Relaxed structures from a DFT study of an O vacancy holding one H in amorphous In-Ga-Zn oxide (In:Ga:Zn = 2:3:1)

They can include metastable forms and reference structures, such as a clean host or a free molecule. Learned potentials proposed many of the starting structures, and made any amorphous part.

A periodic cell (Ga36HIn24O101Zn12, charge +1), relaxed in r2SCAN:
174
Lattice="12.9229 0 0 0 12.9229 0 0 0 12.9229" pbc="T T T"
Zn 12.527 3.527 0.069
O 7.386 8.419 0.125
O 3.574 2.346 0.217
Ga 2.794 4.037 0.319
Zn 6.183 4.514 0.495
O 1.098 4.633 0.548
O 1.683 7.83 0.594
Zn 1.277 11.399 0.595
O 8.635 2.726 0.654
Ga 9.488 4.34 0.776
O 8.045 5.559 0.818
Zn 10.46 11.566 0.827
Ga 12.21 8.805 0.948
O 6.313 1.125 1.101
O 10.494 9.607 1.055
O 5.712 11 1.117
O 1.135 0.318 1.223
O 11.63 2.188 1.227
O 4.497 8.433 1.224
Ga 2.858 9.132 1.177
O 3.772 12.651 1.161
Ga 7.105 12.304 1.301
Ga 2.736 1.177 1.456
Zn 4.696 6.624 1.523
O 3.622 5.075 1.649
O 8.917 12.815 1.577
O 12.139 7.199 1.843
In 6.387 9.132 1.806
O 0.225 10.197 1.781
Ga 7.336 2.416 1.895
In 1.1 6.219 1.875
Ga 12.547 0.835 2.031
O 6.131 3.778 2.218
O 11.454 12.339 2.531
O 2.562 2.59 2.645
O 9.852 4.449 2.617
O 8.143 10.01 2.594
O 2.871 10.277 2.645
Zn 7.823 6.085 2.745
O 6.263 7.2 2.749
Ga 9.671 9.063 2.67
Zn 11.358 3.119 2.882
O 12.775 4.518 2.906
In 4.516 11.575 2.89
O 6.596 12.427 3.204
In 4.202 3.8 3.261
In 11.157 6.083 3.278
O 9.37 7.285 3.292
O 2.149 7.154 3.439
Ga 12.386 10.783 3.401
In 9.611 0.331 3.469
O 0.217 1.699 3.597
O 7.976 1.986 3.584
Ga 1.101 3.386 3.72
O 10.958 9.702 3.819
O 5.7 9.921 3.875
Zn 2.279 9.111 4.01
O 4.226 0.337 4.201
Zn 7.425 10.902 4.177
O 10.542 2.018 4.393
In 6.161 1.145 4.454
O 2.51 4.362 4.536
In 5.418 7.979 4.545
In 8.974 3.547 4.649
O 4.738 5.89 4.595
O 7.583 5.311 4.658
O 5.438 3.102 4.821
Ga 2.91 6.243 4.845
O 12.468 6.354 4.838
O 0.619 9.771 4.774
O 12.177 11.911 5.045
O 8.929 11.999 4.958
O 10.227 5.169 5.203
O 3.536 8.328 5.391
In 12.361 1.283 5.489
Ga 5.984 4.743 5.482
O 0.135 3.488 5.577
In 8.888 6.849 5.562
O 9.084 8.914 5.645
In 10.813 10.204 5.85
Ga 0.906 11.379 5.93
In 3.298 0.39 5.989
In 0.327 7.749 6.037
O 2.75 11.057 5.978
Ga 11.903 4.961 6.083
O 6.788 7.979 6.213
O 1.251 0.37 6.278
O 6.86 0.69 6.34
O 2.058 6.141 6.467
O 8.154 3.345 6.62
In 1.842 3.977 6.747
Ga 8.376 12.385 6.717
O 6.973 11.007 6.783
O 3.243 2.412 6.901
Ga 3.207 9.469 6.851
H 6.391 7.568 7.019
Ga 7.958 9.439 6.996
O 11.824 8.817 7.063
O 5.498 4.933 7.221
O 9.626 11.08 7.332
O 11.696 1.149 7.443
O 10.98 3.833 7.391
O 12.605 6.034 7.425
O 1.636 8.627 7.489
Ga 7.383 1.943 7.59
O 8.875 6.123 7.561
O 0.038 11.127 7.576
Ga 9.26 4.341 7.749
Ga 5.523 11.564 7.841
O 4.148 12.822 7.807
O 8.777 0.796 8.031
O 4.584 9.969 7.998
Zn 2.049 1.234 8.339
Ga 2.303 6.687 8.301
O 4.016 7.35 8.313
O 0.868 2.783 8.355
In 4.409 3.449 8.432
Ga 12.288 12.616 8.374
Ga 11.964 2.758 8.525
Ga 5.657 6.349 8.483
Ga 0.04 9.485 8.485
O 8.54 9.01 8.638
O 2.622 4.764 8.664
O 6.304 2.603 8.877
Ga 9.837 10.59 9.137
Ga 12.376 6.053 9.217
O 6.156 12.549 9.262
O 0.845 0.091 9.448
In 8.813 7.12 9.434
O 9.033 3.837 9.506
O 10.879 12.264 9.504
Ga 9.726 0.792 9.64
O 11.378 9.622 9.595
O 3.435 1.97 9.677
O 1.019 6.967 9.684
Ga 4.437 0.379 9.758
O 5.262 5.07 9.846
In 4.744 8.809 9.755
O 12.383 4.342 9.886
O 1.326 9.792 9.874
O 10.879 6.77 9.96
O 11.124 1.991 10.051
O 8.443 11.241 10.124
In 1.578 3.635 10.249
In 7.114 3.914 10.344
Ga 1.614 11.532 10.419
O 3.394 11.925 10.501
Zn 10.587 3.981 10.697
Ga 7.257 12.623 10.787
O 8.432 1.152 10.904
O 7.849 5.902 10.865
Ga 11.037 8.378 10.924
O 3.56 7.596 11.019
O 5.696 10.041 11.075
Ga 4.284 5.911 11.212
O 9.236 8.42 11.184
In 12.48 0.705 11.412
In 1.567 8.289 11.397
O 5.401 0.349 11.493
O 3.009 4.644 11.517
In 7.781 9.88 11.604
O 0.664 2.443 11.71
O 0.505 11.845 11.816
O 6.124 3.247 12.007
O 12.437 8.472 12.065
In 4.456 11.367 12.318
Ga 7.418 6.755 12.406
O 10.842 0.011 12.462
O 10.826 4.445 12.512
O 7.618 11.814 12.464
Ga 5.258 1.757 12.625
O 5.559 6.14 12.591
O 2.649 10.216 12.601
Zn 9.317 1.088 12.768

A periodic cell (Ga36HIn24O101Zn12, charge +1), relaxed in HSE06:
174
Lattice="12.9229 0 0 0 12.9229 0 0 0 12.9229" pbc="T T T"
Zn 12.539 3.529 0.075
O 7.415 8.402 0.148
O 3.604 2.343 0.215
Ga 2.829 4.034 0.294
Zn 6.219 4.489 0.48
O 1.751 7.8 0.535
O 1.133 4.613 0.551
Zn 1.279 11.4 0.587
O 8.637 2.713 0.683
Ga 9.498 4.317 0.786
O 8.059 5.55 0.808
Zn 10.469 11.583 0.84
Ga 12.224 8.816 0.933
O 10.505 9.605 1.044
O 6.322 1.135 1.101
O 5.726 11.005 1.128
O 1.14 0.331 1.212
O 11.637 2.202 1.225
O 4.528 8.414 1.169
Ga 2.891 9.116 1.152
O 3.774 12.64 1.192
Ga 7.106 12.315 1.315
Ga 2.749 1.173 1.446
Zn 4.715 6.612 1.518
O 3.66 5.048 1.632
O 8.922 12.817 1.613
In 1.128 6.227 1.827
O 12.173 7.198 1.808
In 6.378 9.127 1.804
O 0.213 10.203 1.786
Ga 7.342 2.404 1.923
Ga 12.539 0.83 2
O 6.142 3.773 2.214
O 11.457 12.342 2.542
O 9.88 4.437 2.62
Ga 9.664 9.032 2.629
O 8.138 9.973 2.587
O 2.912 10.231 2.635
O 2.592 2.558 2.663
Zn 7.834 6.107 2.743
O 6.26 7.208 2.779
Zn 11.387 3.1 2.903
O 12.804 4.525 2.902
In 4.521 11.569 2.897
In 11.196 6.061 3.223
O 6.598 12.436 3.215
In 4.212 3.792 3.251
O 9.416 7.257 3.271
O 2.152 7.118 3.409
Ga 12.348 10.76 3.411
In 9.6 0.305 3.499
O 0.175 1.737 3.561
O 7.962 1.982 3.615
Ga 1.123 3.382 3.707
O 10.909 9.674 3.819
O 5.69 9.9 3.864
Zn 2.283 9.092 4.005
Zn 7.413 10.881 4.156
O 4.256 0.248 4.303
O 10.53 1.981 4.399
In 6.142 1.135 4.489
O 2.537 4.33 4.535
O 4.72 5.9 4.606
In 5.39 7.978 4.561
In 8.985 3.52 4.659
O 7.602 5.348 4.684
O 0.612 9.762 4.728
O 5.454 3.121 4.815
O 12.416 6.374 4.827
Ga 2.877 6.24 4.857
O 8.926 11.946 4.973
O 12.097 11.853 5.055
O 10.248 5.118 5.206
In 12.364 1.221 5.44
O 3.483 8.284 5.385
Ga 5.984 4.773 5.464
O 0.151 3.485 5.582
In 9 6.782 5.561
O 8.875 8.822 5.657
In 10.652 10.235 5.801
Ga 0.884 11.313 5.911
In 0.213 7.796 6.007
O 1.244 0.28 6.054
In 3.276 0.257 6.062
Ga 11.937 4.957 6.083
O 2.72 10.939 6.114
O 6.91 0.708 6.338
O 1.949 6.06 6.433
O 6.332 8.17 6.512
O 8.207 3.351 6.626
In 1.882 3.9 6.721
Ga 8.354 12.361 6.744
O 6.966 11.004 6.84
O 3.253 2.339 6.961
H 5.604 8.591 7.016
O 11.742 8.915 6.989
Ga 3.179 9.32 6.959
Ga 7.798 9.344 7.044
O 5.551 4.984 7.214
O 9.629 11.108 7.349
O 11.76 1.151 7.412
O 11.002 3.852 7.412
O 12.479 6.135 7.413
O 1.511 8.57 7.488
Ga 7.433 1.952 7.589
O 8.844 6.139 7.582
O 0.08 11.149 7.588
Ga 9.282 4.36 7.763
Ga 5.51 11.501 7.909
O 4.155 12.757 7.86
O 8.799 0.79 8.04
O 4.662 9.854 8.02
O 3.885 7.392 8.068
Ga 2.236 6.646 8.24
O 0.89 2.797 8.382
In 4.439 3.457 8.443
Ga 5.491 6.443 8.375
Ga 12.318 12.626 8.368
Zn 2.138 1.304 8.502
Ga 11.985 2.74 8.496
Ga 0.002 9.513 8.453
O 2.646 4.742 8.631
O 8.538 9.004 8.638
O 6.346 2.654 8.841
Ga 9.834 10.582 9.123
Ga 12.358 6.078 9.209
O 6.187 12.531 9.283
O 0.885 0.099 9.432
O 9.03 3.876 9.519
In 8.876 7.155 9.462
O 10.915 12.263 9.498
Ga 9.75 0.769 9.642
O 11.369 9.606 9.568
O 3.565 1.974 9.724
O 1.049 6.881 9.702
Ga 4.491 0.357 9.794
O 5.255 5.116 9.784
In 5.114 8.66 9.794
O 12.376 4.37 9.866
O 1.295 9.796 9.86
O 11.142 1.988 10.022
O 10.899 6.802 9.997
O 8.484 11.224 10.162
In 1.523 3.76 10.251
In 7.097 3.991 10.3
Ga 1.637 11.524 10.405
O 3.403 11.952 10.541
Zn 10.602 3.947 10.695
O 7.826 5.964 10.826
Ga 7.289 12.596 10.809
O 8.473 1.115 10.914
O 3.614 7.606 10.908
Ga 11.074 8.414 10.948
O 5.758 10.086 11.121
Ga 4.301 5.928 11.183
O 9.277 8.461 11.202
In 1.635 8.295 11.342
In 12.51 0.717 11.405
O 5.445 0.328 11.523
O 3.017 4.667 11.5
O 0.657 2.477 11.665
In 7.826 9.893 11.667
O 0.536 11.873 11.798
O 6.154 3.253 11.965
O 12.491 8.505 12.058
In 4.47 11.353 12.324
Ga 7.413 6.751 12.406
O 10.893 0.038 12.49
O 10.82 4.428 12.51
O 7.68 11.822 12.501
Ga 5.292 1.768 12.606
O 5.572 6.117 12.577
O 2.662 10.223 12.607
Zn 9.327 1.076 12.776
